Relaxed structures from a DFT study of the etch step (*Si)3Si• + COF2(g) → (*Si)3SiF + COF(g) (the dangling bond taking F from COF2) on Si(111), with one F on each top Si atom

They can include metastable forms and reference structures, such as a clean host or a free molecule. Learned potentials proposed many of the starting structures, and made any amorphous part.

A slab (1 C, 10 F, 9 H, 1 O and 54 Si atoms, net moment 1 μB), relaxed in r2SCAN+rVV10 with the first 27 atoms held:
75
Lattice="11.531 0 0 -5.7655 9.9861 0 0 0 27.5" pbc="T T F"
H 1.922 1.11 6
H 5.765 1.11 6
H 9.609 1.11 6
H 0 4.438 6
H 3.844 4.438 6
H 7.687 4.438 6
H -1.922 7.767 6
H 1.922 7.767 6
H 5.766 7.767 6
Si 1.922 1.11 7.495
Si 5.765 1.11 7.495
Si 9.609 1.11 7.495
Si 0 4.438 7.495
Si 3.844 4.438 7.495
Si 7.687 4.438 7.495
Si -1.922 7.767 7.495
Si 1.922 7.767 7.495
Si 5.766 7.767 7.495
Si 0 0 8.28
Si 3.844 0 8.28
Si 7.687 0 8.28
Si -1.922 3.329 8.28
Si 1.922 3.329 8.28
Si 5.766 3.329 8.28
Si -3.844 6.657 8.28
Si 0 6.657 8.28
Si 3.844 6.657 8.28
Si 0 0 10.629
Si 3.842 -0.001 10.625
Si 7.689 0.001 10.628
Si -1.921 3.327 10.629
Si 1.925 3.328 10.632
Si 5.763 3.332 10.634
Si -3.844 6.658 10.626
Si -0.001 6.657 10.62
Si 3.847 6.653 10.633
Si 0.002 2.219 11.415
Si 3.846 2.212 11.423
Si 7.686 2.22 11.415
Si -1.92 5.549 11.403
Si 5.774 5.55 11.43
Si 1.917 5.551 11.409
Si -3.842 8.875 11.411
Si 0 8.874 11.4
Si 3.845 8.874 11.412
Si -0.001 2.218 13.773
Si 3.843 2.225 13.784
Si 7.688 2.221 13.773
Si -1.921 5.549 13.754
Si 1.917 5.549 13.765
Si 5.763 5.543 13.795
Si -3.845 8.876 13.767
Si -0.002 8.87 13.75
Si 3.843 8.876 13.768
Si 1.923 1.108 14.531
Si 5.768 1.097 14.512
Si 9.608 1.108 14.528
Si -0.002 4.44 14.523
Si 3.833 4.444 14.472
Si 7.698 4.44 14.534
Si -1.921 7.765 14.517
Si 1.92 7.766 14.521
Si 5.765 7.768 14.533
F 5.784 1.037 16.126
F 1.926 1.105 16.137
F 9.601 1.107 16.134
F -0.003 4.444 16.128
F 7.774 4.445 16.136
F -1.911 7.767 16.122
F 1.914 7.77 16.126
F 5.764 7.786 16.138
O 5.038 3.689 17.183
C 5.443 2.901 17.959
F 6.697 2.722 18.287
F 4.71 2.067 18.652

A slab (1 C, 10 F, 9 H, 1 O and 54 Si atoms, net moment 1 μB), relaxed in r2SCAN+rVV10 with the first 27 atoms held:
75
Lattice="11.531 0 0 -5.7655 9.9861 0 0 0 27.5" pbc="T T F"
H 1.922 1.11 6
H 5.765 1.11 6
H 9.609 1.11 6
H 0 4.438 6
H 3.844 4.438 6
H 7.687 4.438 6
H -1.922 7.767 6
H 1.922 7.767 6
H 5.766 7.767 6
Si 1.922 1.11 7.495
Si 5.765 1.11 7.495
Si 9.609 1.11 7.495
Si 0 4.438 7.495
Si 3.844 4.438 7.495
Si 7.687 4.438 7.495
Si -1.922 7.767 7.495
Si 1.922 7.767 7.495
Si 5.766 7.767 7.495
Si 0 0 8.28
Si 3.844 0 8.28
Si 7.687 0 8.28
Si -1.922 3.329 8.28
Si 1.922 3.329 8.28
Si 5.766 3.329 8.28
Si -3.844 6.657 8.28
Si 0 6.657 8.28
Si 3.844 6.657 8.28
Si 0 0 10.63
Si 3.844 -0.001 10.626
Si 7.688 0 10.628
Si -1.921 3.327 10.628
Si 1.926 3.33 10.633
Si 5.762 3.33 10.633
Si 0.001 6.658 10.623
Si 3.844 6.654 10.633
Si 7.685 6.659 10.622
Si 0.003 2.22 11.418
Si 3.845 2.212 11.423
Si 7.687 2.219 11.41
Si 1.917 5.549 11.419
Si -1.924 5.55 11.397
Si 5.771 5.55 11.42
Si -3.842 8.876 11.41
Si 0 8.875 11.411
Si 3.844 8.874 11.415
Si -1.928 5.554 13.746
Si 0 2.217 13.776
Si 3.845 2.221 13.783
Si 7.689 2.219 13.765
Si 1.926 5.545 13.781
Si 5.765 5.547 13.781
Si -3.843 8.877 13.765
Si 0.002 8.875 13.765
Si 3.844 8.876 13.772
Si 1.923 1.107 14.534
Si 5.771 1.108 14.527
Si 9.607 1.108 14.531
Si -0.012 4.445 14.509
Si 3.846 4.437 14.485
Si 7.693 4.437 14.524
Si -1.92 7.767 14.519
Si 1.923 7.765 14.531
Si 5.767 7.768 14.53
F 1.923 1.087 16.136
F 5.785 1.102 16.131
F 9.6 1.111 16.132
F 7.72 4.435 16.127
F -0.06 4.473 16.119
F -1.914 7.752 16.122
F 1.919 7.763 16.135
F 5.772 7.775 16.133
F 2.259 3.722 17.531
C 1.204 3.727 18.336
O 0.554 2.796 18.619
F 1.042 4.959 18.758

A slab (1 C, 10 F, 9 H, 1 O and 54 Si atoms, net moment 1 μB), relaxed in r2SCAN+rVV10 with the first 27 atoms held:
75
Lattice="11.531 0 0 -5.7655 9.9861 0 0 0 27.5" pbc="T T F"
H 1.922 1.11 6
H 5.765 1.11 6
H 9.609 1.11 6
H 0 4.438 6
H 3.844 4.438 6
H 7.687 4.438 6
H -1.922 7.767 6
H 1.922 7.767 6
H 5.766 7.767 6
Si 1.922 1.11 7.495
Si 5.765 1.11 7.495
Si 9.609 1.11 7.495
Si 0 4.438 7.495
Si 3.844 4.438 7.495
Si 7.687 4.438 7.495
Si -1.922 7.767 7.495
Si 1.922 7.767 7.495
Si 5.766 7.767 7.495
Si 0 0 8.28
Si 3.844 0 8.28
Si 7.687 0 8.28
Si -1.922 3.329 8.28
Si 1.922 3.329 8.28
Si 5.766 3.329 8.28
Si -3.844 6.657 8.28
Si 0 6.657 8.28
Si 3.844 6.657 8.28
Si 0.001 0 10.627
Si 3.843 -0.001 10.625
Si 7.688 0 10.628
Si -1.921 3.327 10.628
Si 1.925 3.332 10.634
Si 5.762 3.329 10.632
Si -3.843 6.656 10.624
Si 0 6.658 10.626
Si 3.843 6.654 10.632
Si 0.003 2.219 11.413
Si 3.843 2.213 11.421
Si 7.687 2.219 11.413
Si -1.921 5.548 11.409
Si 5.77 5.549 11.416
Si 1.917 5.552 11.427
Si -3.842 8.873 11.406
Si -0.001 8.877 11.408
Si 3.845 8.876 11.41
Si 0.003 2.216 13.769
Si 3.842 2.221 13.783
Si 7.688 2.218 13.769
Si -1.924 5.548 13.763
Si 5.764 5.545 13.775
Si 1.926 5.552 13.792
Si -3.843 8.87 13.759
Si -0.002 8.879 13.761
Si 3.847 8.879 13.763
Si 1.922 1.099 14.526
Si 5.767 1.11 14.529
Si 9.611 1.11 14.526
Si -0.003 4.436 14.521
Si 3.847 4.438 14.485
Si 7.687 4.436 14.527
Si -1.919 7.766 14.522
Si 1.923 7.781 14.527
Si 5.766 7.765 14.525
F 1.912 1.063 16.128
F 5.774 1.105 16.132
F 9.614 1.109 16.129
F -0.026 4.429 16.132
F 7.69 4.435 16.131
F -1.917 7.764 16.124
F 1.923 7.823 16.129
F 5.764 7.769 16.129
F 2.236 3.414 17.622
F 2.119 5.533 17.718
C 1.664 4.419 18.261
O 0.905 4.336 19.146

A slab (1 C, 10 F, 9 H, 1 O and 54 Si atoms, net moment 1 μB), relaxed in r2SCAN+rVV10 with the first 27 atoms held:
75
Lattice="11.531 0 0 -5.7655 9.9861 0 0 0 27.5" pbc="T T F"
H 1.922 1.11 6
H 5.765 1.11 6
H 9.609 1.11 6
H 0 4.438 6
H 3.844 4.438 6
H 7.687 4.438 6
H -1.922 7.767 6
H 1.922 7.767 6
H 5.766 7.767 6
Si 1.922 1.11 7.495
Si 5.765 1.11 7.495
Si 9.609 1.11 7.495
Si 0 4.438 7.495
Si 3.844 4.438 7.495
Si 7.687 4.438 7.495
Si -1.922 7.767 7.495
Si 1.922 7.767 7.495
Si 5.766 7.767 7.495
Si 0 0 8.28
Si 3.844 0 8.28
Si 7.687 0 8.28
Si -1.922 3.329 8.28
Si 1.922 3.329 8.28
Si 5.766 3.329 8.28
Si -3.844 6.657 8.28
Si 0 6.657 8.28
Si 3.844 6.657 8.28
Si 0 0 10.628
Si 7.688 0 10.629
Si -1.922 3.328 10.629
Si 1.925 3.33 10.632
Si 5.763 3.329 10.632
Si -3.842 6.658 10.624
Si -0.001 6.659 10.626
Si 3.844 6.655 10.632
Si -1.921 9.985 10.626
Si 0.003 2.219 11.412
Si 3.844 2.212 11.42
Si 7.687 2.219 11.413
Si -1.921 5.548 11.409
Si 1.917 5.551 11.417
Si 5.772 5.55 11.414
Si -3.842 8.875 11.408
Si 0 8.876 11.413
Si 3.844 8.876 11.414
Si 0.002 2.217 13.768
Si 3.844 2.221 13.781
Si 7.688 2.218 13.77
Si -1.923 5.55 13.763
Si 1.927 5.549 13.776
Si 5.769 5.548 13.772
Si -3.842 8.874 13.761
Si 0.001 8.878 13.77
Si 3.845 8.877 13.77
Si 1.922 1.103 14.528
Si 5.767 1.111 14.532
Si 9.612 1.11 14.528
Si 0 4.439 14.515
Si 3.85 4.441 14.47
Si 7.689 4.436 14.527
Si -1.921 7.767 14.524
Si 1.924 7.769 14.531
Si 5.767 7.767 14.527
F 1.908 1.077 16.132
F 5.766 1.114 16.136
F 9.618 1.116 16.132
F -0.018 4.44 16.127
F 7.692 4.434 16.131
F -1.926 7.764 16.127
F 1.924 7.767 16.133
F 5.769 7.766 16.13
F 2.46 3.691 17.378
C 1.518 3.885 18.295
F 0.813 2.783 18.371
O 1.367 4.863 18.918

A molecule (1 C, 1 F and 1 O atoms, net moment 1 μB), relaxed in r2SCAN+rVV10:
3
pbc="F F F"
C -0.082 0.13 -0.336
O -1.055 0.124 0.309
F 1.137 -0.254 0.027
